Relaxed structures: Pm-3m ZrRu(100) on P-1 HfZrO4(110) [baddeleyite (110)]

7 cells of ZrRu(100) on 2 of HfZrO4(110), with [021] along [1-10]; the film is strained by +3.8% and −0.4% in the plane and −0.5% along its normal. The learned potential PET-MAD placed the film on the substrate, for up to three pairs of terminations. DFT then relaxed up to 6 Å on each side of the interface, with the rest of the substrate held and the rest of the film rigid, and the same atoms of each slab alone.

The interface (20 Hf, 80 O, 28 Ru and 48 Zr atoms), relaxed in r2SCAN+rVV10:
176
Lattice="0.8207 7.2366 0 -10.5893 0 0 0 0 43.2" pbc="T T F"
O -8.024 4.171 6.779
O -2.73 4.171 6.779
O -5.51 4.26 6.828
O -0.215 4.26 6.828
O -8.31 7.136 6.905
O -3.016 7.136 6.905
O -6.548 0.484 7.108
O -1.253 0.484 7.108
Zr -6.688 2.577 7.141
Zr -1.393 2.577 7.141
Hf -6.779 5.886 7.289
Hf -1.485 5.886 7.289
O -10.307 2.271 8.262
O -5.013 2.271 8.262
Hf -9.338 4.072 8.405
Hf -4.044 4.072 8.405
Zr -10.162 0.232 8.541
Zr -4.867 0.232 8.541
O -7.685 2.699 8.795
O -2.39 2.699 8.795
O -5.312 5.776 8.863
O -0.017 5.776 8.863
O -7.937 5.686 8.976
O -2.643 5.686 8.976
O -8.977 0.665 10.333
O -3.683 0.665 10.333
O -6.337 0.753 10.403
O -1.042 0.753 10.403
O -9.338 3.63 10.483
O -4.043 3.63 10.483
Zr -6.701 6.223 10.645
Zr -1.407 6.223 10.645
Hf -7.629 2.382 10.832
Hf -2.334 2.382 10.832
O -6.7 4.187 11.078
O -1.405 4.187 11.078
O -4.956 5.944 11.8
O 0.339 5.944 11.8
Hf -10.19 0.52 12.111
Hf -4.896 0.52 12.111
Zr -4.963 3.945 12.298
Zr 0.331 3.945 12.298
O -7.617 6.556 12.419
O -2.322 6.556 12.419
O -6.193 2.16 12.514
O -0.898 2.16 12.514
O -8.839 2.221 12.563
O -3.544 2.221 12.563
O -8.979 4.405 13.968
O -3.684 4.405 13.968
O -6.33 4.466 14.017
O -1.036 4.466 14.017
O -10.201 0.071 14.112
O -4.906 0.071 14.112
Zr -7.559 2.681 14.233
Zr -2.265 2.681 14.233
Hf -7.627 6.106 14.419
Hf -2.332 6.106 14.419
O -7.567 0.682 14.731
O -2.272 0.682 14.731
O -5.79 2.428 15.425
O -0.495 2.428 15.425
Hf -4.909 4.24 15.736
Hf 0.386 4.24 15.736
Zr -5.797 0.428 15.922
Zr -0.503 0.428 15.922
O -8.451 3.039 16.043
O -3.156 3.039 16.043
O -6.206 5.88 16.139
O -0.911 5.88 16.139
O -8.852 5.941 16.187
O -3.557 5.941 16.187
O -9.812 0.889 17.592
O -7.164 0.95 17.641
O -4.518 0.889 17.592
O -1.869 0.95 17.641
O -4.919 3.791 17.736
O 0.376 3.791 17.736
Zr -7.572 6.401 17.857
Zr -2.278 6.401 17.857
Hf -8.461 2.589 18.044
Hf -3.166 2.589 18.044
O -7.58 4.402 18.355
O -2.285 4.402 18.355
O -0.491 6.134 19.011
O -5.785 6.148 19.055
Hf -0.463 0.736 19.344
Hf -5.723 0.724 19.377
Zr -5.818 4.128 19.512
Zr -0.536 4.14 19.524
O -8.453 6.79 19.652
O -3.109 6.79 19.719
O -7.049 2.345 19.796
O -9.707 2.433 19.812
O -4.382 2.435 19.839
O -1.766 2.363 19.811
O -9.81 4.609 21.172
O -7.215 4.646 21.153
O -4.49 4.609 21.155
O -0.515 0.27 21.311
O -1.887 4.653 21.276
O -5.69 0.352 21.377
Zr -8.483 2.91 21.543
Zr -3.14 2.924 21.592
Hf -8.527 6.331 21.637
Hf -3.201 6.357 21.762
O -8.532 0.933 21.996
O -3.2 0.966 22.209
Hf -5.827 4.493 22.757
O -6.843 2.719 22.915
Hf -0.445 4.535 22.885
O -1.367 2.691 23
Zr -6.781 0.527 23.12
Zr -1.328 0.598 23.177
O -7.206 6.021 23.279
O -4.081 3.355 23.439
O -1.761 6.041 23.413
O -4.569 6.062 23.397
O -9.749 6.21 23.402
O -9.349 3.322 23.453
Zr -7.614 3.456 25.066
Zr -3.601 2.016 25.183
Zr -0.164 2.738 25.253
Zr -8.643 6.64 25.275
Zr -4.554 4.96 25.379
Zr -1.401 5.829 25.555
Zr -6.412 0.713 25.988
Ru -1.134 0.641 26.841
Ru -8.698 1.638 26.938
Ru -2.314 3.72 26.918
Ru -9.761 4.781 26.909
Ru -5.348 2.819 27.009
Ru -6.641 5.709 26.997
Ru -3.383 6.857 27.035
Zr -7.617 3.715 28.535
Zr -3.256 1.672 28.57
Zr -0.146 2.693 28.555
Zr -4.429 4.785 28.638
Zr -8.763 6.826 28.58
Zr -1.28 5.811 28.664
Zr -6.433 0.629 28.768
Ru -1.13 0.646 30.164
Ru -8.622 1.674 30.174
Ru -5.439 2.727 30.193
Ru -2.288 3.735 30.17
Ru -9.747 4.759 30.162
Ru -6.62 5.777 30.191
Ru -3.43 6.843 30.203
Zr -6.434 0.637 31.847
Zr -3.291 1.671 31.847
Zr -0.148 2.705 31.847
Zr -7.595 3.739 31.847
Zr -4.452 4.772 31.847
Zr -1.309 5.806 31.847
Zr -8.755 6.84 31.847
Ru -1.141 0.634 33.382
Ru -8.587 1.668 33.382
Ru -5.444 2.702 33.382
Ru -2.302 3.735 33.382
Ru -9.748 4.769 33.382
Ru -6.606 5.803 33.382
Ru -3.463 6.837 33.382
Zr -6.434 0.633 35.139
Zr -3.292 1.666 35.139
Zr -0.149 2.7 35.139
Zr -7.595 3.734 35.139
Zr -4.453 4.768 35.139
Zr -1.31 5.801 35.139
Zr -8.756 6.835 35.139
Ru -1.141 0.631 36.381
Ru -8.588 1.665 36.381
Ru -5.445 2.698 36.381
Ru -2.302 3.732 36.381
Ru -9.749 4.766 36.381
Ru -6.606 5.8 36.381
Ru -3.463 6.834 36.381

The strained slab of Pm-3m ZrRu(100) alone (28 Ru and 28 Zr atoms), relaxed in r2SCAN+rVV10:
56
Lattice="0.8207 7.2366 0 -10.5893 0 0 0 0 24" pbc="T T F"
Zr -6.463 0.648 6.563
Zr -3.32 1.681 6.563
Zr -0.177 2.715 6.563
Zr -7.624 3.749 6.563
Zr -4.481 4.783 6.563
Zr -1.338 5.817 6.563
Zr -8.785 6.851 6.563
Ru -1.168 0.648 8.018
Ru -8.615 1.682 8.018
Ru -5.472 2.716 8.018
Ru -2.329 3.749 8.018
Ru -9.776 4.783 8.018
Ru -6.633 5.817 8.018
Ru -3.49 6.851 8.018
Zr -6.463 0.648 9.728
Zr -3.321 1.681 9.728
Zr -0.178 2.715 9.728
Zr -7.624 3.749 9.728
Zr -4.482 4.783 9.728
Zr -1.339 5.817 9.728
Zr -8.785 6.851 9.728
Ru -1.169 0.648 11.276
Ru -8.615 1.681 11.276
Ru -5.473 2.715 11.276
Ru -2.33 3.749 11.276
Ru -9.776 4.783 11.276
Ru -6.634 5.817 11.276
Ru -3.491 6.85 11.276
Zr -6.463 0.649 12.95
Zr -3.32 1.682 12.95
Zr -0.177 2.716 12.95
Zr -7.624 3.75 12.95
Zr -4.481 4.784 12.95
Zr -1.338 5.817 12.95
Zr -8.785 6.851 12.95
Ru -1.17 0.645 14.484
Ru -8.617 1.679 14.484
Ru -5.474 2.713 14.484
Ru -2.331 3.747 14.484
Ru -9.778 4.781 14.484
Ru -6.635 5.814 14.484
Ru -3.492 6.848 14.484
Zr -6.464 0.644 16.241
Zr -3.321 1.678 16.241
Zr -0.178 2.712 16.241
Zr -7.625 3.745 16.241
Zr -4.482 4.779 16.241
Zr -1.339 5.813 16.241
Zr -8.786 6.847 16.241
Ru -1.17 0.642 17.484
Ru -8.617 1.676 17.484
Ru -5.474 2.71 17.484
Ru -2.331 3.744 17.484
Ru -9.778 4.777 17.484
Ru -6.635 5.811 17.484
Ru -3.492 6.845 17.484

The interface (20 Hf, 80 O, 28 Ru and 48 Zr atoms), relaxed in r2SCAN+rVV10:
176
Lattice="0.8207 7.2366 0 -10.5893 0 0 0 0 43.2" pbc="T T F"
O -8.024 4.171 6.805
O -2.73 4.171 6.805
O -5.51 4.26 6.854
O -0.215 4.26 6.854
O -8.31 7.136 6.931
O -3.016 7.136 6.931
O -6.548 0.484 7.134
O -1.253 0.484 7.134
Zr -6.688 2.577 7.167
Zr -1.393 2.577 7.167
Hf -6.779 5.886 7.315
Hf -1.485 5.886 7.315
O -10.307 2.271 8.288
O -5.013 2.271 8.288
Hf -9.338 4.072 8.431
Hf -4.044 4.072 8.431
Zr -10.162 0.232 8.567
Zr -4.867 0.232 8.567
O -7.685 2.699 8.821
O -2.39 2.699 8.821
O -5.312 5.776 8.889
O -0.017 5.776 8.889
O -7.937 5.686 9.002
O -2.643 5.686 9.002
O -8.977 0.665 10.359
O -3.683 0.665 10.359
O -6.337 0.753 10.429
O -1.042 0.753 10.429
O -9.338 3.63 10.509
O -4.043 3.63 10.509
Zr -6.701 6.223 10.671
Zr -1.407 6.223 10.671
Hf -7.629 2.382 10.858
Hf -2.334 2.382 10.858
O -6.7 4.187 11.104
O -1.405 4.187 11.104
O -4.956 5.944 11.826
O 0.339 5.944 11.826
Hf -10.19 0.52 12.137
Hf -4.896 0.52 12.137
Zr -4.963 3.945 12.324
Zr 0.331 3.945 12.324
O -7.617 6.556 12.445
O -2.322 6.556 12.445
O -6.193 2.16 12.54
O -0.898 2.16 12.54
O -8.839 2.221 12.589
O -3.544 2.221 12.589
O -8.979 4.405 13.994
O -3.684 4.405 13.994
O -6.33 4.466 14.043
O -1.036 4.466 14.043
O -10.201 0.071 14.138
O -4.906 0.071 14.138
Zr -7.559 2.681 14.259
Zr -2.265 2.681 14.259
Hf -7.627 6.106 14.445
Hf -2.332 6.106 14.445
O -7.567 0.682 14.757
O -2.272 0.682 14.757
O -5.79 2.428 15.45
O -0.495 2.428 15.45
Hf -4.909 4.24 15.762
Hf 0.386 4.24 15.762
Zr -5.797 0.428 15.948
Zr -0.503 0.428 15.948
O -8.451 3.039 16.069
O -3.156 3.039 16.069
O -8.852 5.941 16.213
O -6.206 5.88 16.164
O -3.557 5.941 16.213
O -0.911 5.88 16.164
O -9.812 0.889 17.618
O -4.518 0.889 17.618
O -7.164 0.95 17.667
O -1.869 0.95 17.667
O -4.919 3.791 17.762
O 0.376 3.791 17.762
Zr -7.572 6.401 17.883
Zr -2.278 6.401 17.883
Hf -8.461 2.589 18.07
Hf -3.166 2.589 18.07
O -7.58 4.402 18.381
O -2.285 4.402 18.381
O -0.527 6.146 19.112
O -5.812 6.158 19.081
Hf -5.739 0.731 19.383
Hf -0.444 0.713 19.377
Zr -0.535 4.12 19.562
Zr -5.819 4.15 19.558
O -8.467 6.73 19.695
O -3.177 6.739 19.69
O -1.744 2.33 19.804
O -9.678 2.432 19.839
O -7.035 2.377 19.807
O -4.388 2.456 19.856
O -9.853 4.58 21.236
O -4.576 4.664 21.206
O -1.885 4.499 21.274
O -7.183 4.654 21.322
O -5.726 0.391 21.377
O -0.373 0.359 21.393
Zr -8.436 2.927 21.514
Zr -3.163 2.872 21.596
Hf -8.488 6.334 21.728
Hf -3.204 6.287 21.71
O -8.35 0.925 21.944
O -3.121 0.861 21.966
O -6.593 2.768 23.032
Hf -0.489 4.293 22.977
Hf -5.703 4.622 22.996
Zr -1.434 0.372 23.121
O -1.518 2.51 23.099
Zr -6.685 0.693 23.162
O -1.788 5.954 23.232
O -9.417 3.078 23.273
O -3.864 3.682 23.339
O -7.07 6.161 23.332
O -9.799 6.007 23.371
O -4.461 6.376 23.412
Ru -1.793 1.728 25.29
Ru -9.316 2.513 25.29
Ru -6.303 3.134 25.266
Ru -3.256 4.227 25.288
Ru -5.033 0.006 25.362
Ru 0.357 5.597 25.387
Ru -7.27 6.391 25.404
Zr -1.977 6.486 26.497
Zr -10.264 0.399 26.649
Zr -4.061 2.268 26.643
Zr -7.175 1.218 26.68
Zr -0.836 3.51 26.69
Zr -8.279 4.383 26.715
Zr -5.177 5.337 26.719
Ru -1.849 1.323 28.333
Ru -4.993 0.24 28.375
Ru -9.297 2.356 28.392
Ru -6.159 3.327 28.384
Ru -3 4.412 28.362
Ru 0.131 5.483 28.378
Ru -7.327 6.473 28.416
Zr -10.294 0.281 29.903
Zr -7.145 1.296 29.918
Zr -3.997 2.33 29.895
Zr -0.868 3.389 29.909
Zr -8.31 4.414 29.927
Zr -5.155 5.433 29.918
Zr -2.02 6.483 29.854
Ru -4.994 0.273 31.554
Ru -1.851 1.307 31.554
Ru -9.298 2.341 31.554
Ru -6.155 3.375 31.554
Ru -3.012 4.409 31.554
Ru 0.13 5.442 31.554
Ru -7.316 6.476 31.554
Zr -10.287 0.276 33.145
Zr -7.144 1.31 33.145
Zr -4.001 2.344 33.145
Zr -0.859 3.377 33.145
Zr -8.305 4.411 33.145
Zr -5.162 5.445 33.145
Zr -2.02 6.479 33.145
Ru -4.996 0.272 34.848
Ru -1.853 1.306 34.848
Ru -9.3 2.34 34.848
Ru -6.157 3.374 34.848
Ru -3.014 4.407 34.848
Ru 0.128 5.441 34.848
Ru -7.318 6.475 34.848
Zr -10.289 0.277 36.333
Zr -7.147 1.311 36.333
Zr -4.004 2.345 36.333
Zr -0.861 3.379 36.333
Zr -8.307 4.413 36.333
Zr -5.165 5.446 36.333
Zr -2.022 6.48 36.333

The strained slab of Pm-3m ZrRu(100) alone (28 Ru and 28 Zr atoms), relaxed in r2SCAN+rVV10:
56
Lattice="0.8207 7.2366 0 -10.5893 0 0 0 0 24" pbc="T T F"
Ru -4.991 0.283 6.558
Ru -1.849 1.317 6.558
Ru -9.295 2.351 6.558
Ru -6.152 3.385 6.559
Ru -3.01 4.418 6.558
Ru 0.133 5.452 6.558
Ru -7.313 6.486 6.558
Zr -10.286 0.283 7.8
Zr -7.143 1.317 7.8
Zr -4 2.351 7.8
Zr -0.858 3.385 7.8
Zr -8.304 4.418 7.8
Zr -5.161 5.452 7.8
Zr -2.019 6.486 7.8
Ru -4.991 0.283 9.548
Ru -1.849 1.317 9.548
Ru -9.295 2.351 9.548
Ru -6.152 3.385 9.548
Ru -3.01 4.418 9.548
Ru 0.133 5.452 9.548
Ru -7.313 6.486 9.548
Zr -10.286 0.283 11.05
Zr -7.144 1.317 11.05
Zr -4.001 2.351 11.05
Zr -0.858 3.385 11.05
Zr -8.305 4.418 11.05
Zr -5.162 5.452 11.05
Zr -2.019 6.486 11.05
Ru -4.992 0.283 12.706
Ru -1.849 1.317 12.706
Ru -9.296 2.351 12.706
Ru -6.153 3.385 12.706
Ru -3.01 4.418 12.706
Ru 0.133 5.452 12.706
Ru -7.314 6.486 12.706
Zr -10.284 0.286 14.297
Zr -7.142 1.32 14.297
Zr -3.999 2.354 14.297
Zr -0.856 3.387 14.297
Zr -8.303 4.421 14.297
Zr -5.16 5.455 14.297
Zr -2.017 6.489 14.297
Ru -4.994 0.282 16
Ru -1.851 1.316 16
Ru -9.298 2.349 16
Ru -6.155 3.383 16
Ru -3.012 4.417 16
Ru 0.131 5.451 16
Ru -7.316 6.485 16
Zr -10.287 0.287 17.484
Zr -7.144 1.321 17.484
Zr -4.001 2.355 17.484
Zr -0.859 3.389 17.484
Zr -8.305 4.422 17.484
Zr -5.162 5.456 17.484
Zr -2.02 6.49 17.484
